Relaxed point defects in BeGeAsP (Cc)

Each is one defect in a periodic cell, named by the atoms that it adds and removes. Nearby atoms may have rearranged, and its site needn't be the most stable one. Unless it was free, the lattice is the bulk crystal's, which may come from another functional.

Ga in place of one As atom (As11Be12GaGe12P12, charge -2), relaxed in r2SCAN:
48
Lattice="3.7375 -7.4854 -5.3055 3.7471 -7.4854 5.305 -7.4846 -7.4854 0.0005" pbc="T T T"
P -3.596 -12.231 -3.982
As -0.049 -12.047 -3.988
P 0.14 -8.527 -4.01
As 3.653 -8.304 -3.958
Be -1.853 -12.242 -2.662
Be 1.842 -8.564 -2.7
Ge -1.78 -15.833 -2.648
Ge 1.979 -12.109 -2.637
Ge -1.758 -8.363 -2.646
Ge 1.977 -4.734 -2.593
P -5.438 -10.203 -1.362
Ga 1.693 -6.78 -1.369
As -1.918 -17.874 -1.347
As 1.819 -14.155 -1.347
P -1.701 -13.93 -1.296
As -1.915 -10.395 -1.336
P 2.012 -10.18 -1.326
P -1.714 -6.447 -1.29
Ge -3.751 -14.105 -0.102
Be 0.006 -21.447 0.018
Ge 0.109 -17.814 0.006
Be 3.747 -17.72 -0.021
Ge 3.839 -14.059 0.004
Be 0.028 -13.963 0
Ge 0.107 -10.309 0.013
Be -3.746 -10.243 -0.003
Be 3.745 -10.22 -0.004
Ge -3.67 -6.588 -0.019
Be -0.041 -6.494 0.047
Ge 0.159 -2.836 -0.003
As -0.049 -15.783 1.329
P 0.163 -12.242 1.339
As -3.789 -12.094 1.285
As 3.709 -12.025 1.313
P -3.599 -8.515 1.318
P 3.92 -8.5 1.323
P 0.157 -4.779 1.32
As -0.074 -8.304 1.358
Ge -1.799 -12.118 2.641
Ge 1.993 -8.373 2.645
Be 1.896 -4.75 2.633
Be -1.865 -15.986 2.661
Be 1.908 -12.227 2.655
Be -1.873 -8.51 2.663
As -1.955 -14.149 3.958
As 1.851 -10.388 3.981
P -1.717 -10.198 3.981
P 2.031 -6.448 3.99

Ga in place of one As atom (As11Be12GaGe12P12), loosely relaxed in r2SCAN:
48
Lattice="3.7375 -7.4854 -5.3055 3.7471 -7.4854 5.305 -7.4846 -7.4854 0.0005" pbc="T T T"
As -0.046 -12.063 -3.978
P 0.121 -8.546 -4.016
P -3.618 -12.232 -3.926
As 3.647 -8.258 -3.891
Be 1.76 -8.673 -2.673
Ge -1.771 -8.4 -2.653
Ge -1.761 -15.844 -2.624
Be -1.876 -12.257 -2.632
Ge 1.976 -12.192 -2.649
Ge 1.914 -4.631 -2.554
Ga 1.913 -6.81 -1.458
As -1.912 -17.884 -1.339
As 1.85 -14.195 -1.33
P -1.678 -13.938 -1.288
As -1.923 -10.412 -1.329
P 2.039 -10.265 -1.331
P -5.462 -10.147 -1.283
P -1.721 -6.455 -1.342
Ge 0.098 -17.815 0.018
Be 3.738 -17.737 -0.018
Ge -3.656 -14.099 -0.003
Ge 3.86 -14.065 0.021
Be 0.037 -13.984 0.012
Ge 0.105 -10.372 -0.012
Be -3.743 -10.244 0.024
Be 3.762 -10.219 -0.001
Ge -3.658 -6.592 0.012
Ge 0.092 -2.804 0.029
Be -0.007 -21.433 0.054
Be -0.202 -6.52 0.104
As -0.054 -15.793 1.344
P 0.16 -12.263 1.348
As -3.774 -12.074 1.324
As 3.698 -12.02 1.314
P -3.574 -8.516 1.329
As 0.01 -8.344 1.311
P 0.202 -4.784 1.294
P 3.948 -8.524 1.354
Be 1.903 -12.215 2.641
Be -1.852 -15.969 2.69
Ge -1.78 -12.132 2.661
Be -1.858 -8.521 2.658
Ge 2.03 -8.37 2.668
Be 1.911 -4.756 2.656
As -1.93 -14.139 4.001
As 1.832 -10.394 3.978
P -1.709 -10.219 3.988
P 2.04 -6.448 4.004

Ga in place of one As atom (As11Be12GaGe12P12, charge +2), loosely relaxed in r2SCAN:
48
Lattice="3.7375 -7.4854 -5.3055 3.7471 -7.4854 5.305 -7.4846 -7.4854 0.0005" pbc="T T T"
As -0.05 -12.038 -3.98
P 0.123 -8.489 -4.004
P -3.598 -12.251 -3.95
As 3.682 -8.25 -3.919
Be 1.817 -8.723 -2.806
Ge 1.971 -12.123 -2.658
Ge 1.889 -4.624 -2.687
Ge -1.75 -15.847 -2.625
Be -1.886 -12.238 -2.63
Ge -1.778 -8.385 -2.645
As -1.908 -17.891 -1.345
As 1.823 -14.155 -1.332
P -1.672 -13.936 -1.308
As -1.924 -10.403 -1.338
P -5.445 -10.231 -1.277
P 2.038 -10.174 -1.278
Ga 1.858 -6.706 -1.268
P -1.74 -6.439 -1.347
Be -0.002 -21.428 0.018
Ge 0.091 -17.798 0.01
Be 3.735 -17.708 -0.016
Ge -3.605 -14.123 0.035
Be 0.012 -13.958 0.018
Ge 3.846 -14.042 -0.018
Ge 0.077 -10.35 0
Be -3.727 -10.25 0.017
Be 3.774 -10.173 -0.002
Ge -3.669 -6.573 0.014
Ge 0.083 -2.819 0.004
Be -0.236 -6.485 0.089
As -0.037 -15.793 1.336
P 0.154 -12.255 1.34
As -3.776 -12.07 1.33
As 3.663 -12.018 1.283
P -3.576 -8.517 1.316
As 0.022 -8.32 1.306
P 0.2 -4.762 1.309
P 3.975 -8.541 1.38
Be 1.867 -12.202 2.641
Be -1.834 -15.98 2.696
Ge -1.774 -12.127 2.661
Be -1.894 -8.465 2.657
Ge 2.027 -8.358 2.672
Be 1.905 -4.751 2.655
As -1.92 -14.15 3.99
As 1.824 -10.388 3.973
P -1.699 -10.208 3.977
P 2.044 -6.44 3.99

Ga in place of one As atom (As11Be12GaGe12P12, charge -1, atomic moments summing to 0.6 μB), relaxed in r2SCAN:
48
Lattice="3.7375 -7.4854 -5.3055 3.7471 -7.4854 5.305 -7.4846 -7.4854 0.0005" pbc="T T T"
P -3.61 -12.227 -3.964
As -0.05 -12.052 -3.99
P 0.129 -8.53 -4.019
As 3.647 -8.28 -3.933
Be -1.868 -12.245 -2.655
Ge 1.979 -12.148 -2.656
Be 1.801 -8.613 -2.692
Ge -1.769 -8.378 -2.661
Ge -1.774 -15.836 -2.644
Ge 1.948 -4.668 -2.585
As -1.919 -17.876 -1.35
Ga 1.78 -6.771 -1.394
As 1.833 -14.167 -1.344
P -1.697 -13.93 -1.3
As -1.922 -10.399 -1.34
P -5.456 -10.166 -1.324
P 2.022 -10.22 -1.336
P -1.722 -6.45 -1.325
Ge -3.7 -14.093 -0.051
Be -0.002 -21.439 0.027
Ge 0.099 -17.81 0.005
Be 3.741 -17.725 -0.026
Ge 3.849 -14.056 0.006
Be 0.026 -13.971 -0.003
Ge 0.104 -10.334 -0.004
Be -3.746 -10.236 0.005
Be 3.75 -10.213 -0.009
Ge -3.659 -6.587 -0.011
Be -0.097 -6.516 0.042
Ge 0.117 -2.815 0.006
As -0.057 -15.784 1.329
P 0.159 -12.25 1.333
As -3.782 -12.074 1.303
As 3.702 -12.016 1.305
P -3.589 -8.51 1.321
P 3.929 -8.506 1.335
As -0.046 -8.322 1.333
P 0.176 -4.779 1.296
Be 1.903 -12.221 2.638
Ge -1.786 -12.117 2.644
Ge 2.002 -8.369 2.646
Be 1.899 -4.749 2.636
Be -1.862 -15.97 2.671
Be -1.865 -8.513 2.657
As -1.94 -14.134 3.973
As 1.837 -10.389 3.968
P -1.718 -10.204 3.98
P 2.032 -6.446 3.988

Ga in place of one As atom (As11Be12GaGe12P12, charge +1, atomic moments summing to 0.6 μB), loosely relaxed in r2SCAN:
48
Lattice="3.7375 -7.4854 -5.3055 3.7471 -7.4854 5.305 -7.4846 -7.4854 0.0005" pbc="T T T"
As -0.053 -12.053 -3.986
P 0.126 -8.523 -4.012
P -3.612 -12.243 -3.943
As 3.667 -8.254 -3.912
Ge 1.966 -12.161 -2.657
Be 1.791 -8.688 -2.736
Ge -1.774 -8.394 -2.655
Ge -1.757 -15.85 -2.623
Be -1.884 -12.249 -2.636
Ge 1.884 -4.623 -2.641
Ga 1.92 -6.77 -1.394
P -1.726 -6.448 -1.351
As -1.914 -17.893 -1.347
As 1.832 -14.178 -1.34
P -1.675 -13.936 -1.303
As -1.927 -10.408 -1.338
P -5.458 -10.196 -1.28
P 2.034 -10.228 -1.31
Be -0.007 -21.432 0.031
Ge 0.09 -17.805 0.006
Be 3.733 -17.724 -0.023
Ge -3.62 -14.126 0.024
Ge 3.846 -14.063 -0.004
Be 0.024 -13.978 0.01
Ge 0.088 -10.364 -0.011
Be -3.737 -10.25 0.017
Be 3.764 -10.2 -0.008
Ge -3.659 -6.585 0.009
Ge 0.082 -2.816 0.017
Be -0.214 -6.494 0.092
As -0.048 -15.798 1.338
P 0.153 -12.263 1.337
As -3.779 -12.077 1.319
As 3.667 -12.027 1.284
P -3.579 -8.519 1.318
As 0.019 -8.33 1.296
P 0.193 -4.773 1.305
P 3.961 -8.544 1.369
Be 1.879 -12.212 2.634
Be -1.877 -8.495 2.648
Be -1.843 -15.984 2.694
Ge -1.78 -12.141 2.653
Ge 2.026 -8.367 2.666
Be 1.906 -4.758 2.651
As -1.925 -14.151 3.996
As 1.824 -10.394 3.971
P -1.707 -10.221 3.974
P 2.036 -6.448 3.994
